Relaxed crystal structures

TaRu2 (Immm), relaxed in r2SCAN:
{"group": "Immm", "cell": {"a": 2.833, "b": 3.758, "c": 8.464}, "sites": [["Ta", "2a", 0, 0, 0], ["Ru", "4i", 0, 0, 0.3267]]}

VRu2 (Immm), relaxed in r2SCAN:
{"group": "Immm", "cell": {"a": 2.711, "b": 3.677, "c": 8.126}, "sites": [["V", "2a", 0, 0, 0], ["Ru", "4i", 0, 0, 0.3359]]}

CrIr2 (Immm), relaxed in r2SCAN:
{"group": "Immm", "cell": {"a": 2.691, "b": 3.782, "c": 8.106}, "sites": [["Cr", "2a", 0, 0, 0], ["Ir", "4i", 0, 0, 0.3355]]}

WRh2 (Immm), relaxed in r2SCAN:
{"group": "Immm", "cell": {"a": 2.734, "b": 3.794, "c": 8.292}, "sites": [["W", "2a", 0, 0, 0], ["Rh", "4i", 0, 0, 0.3354]]}
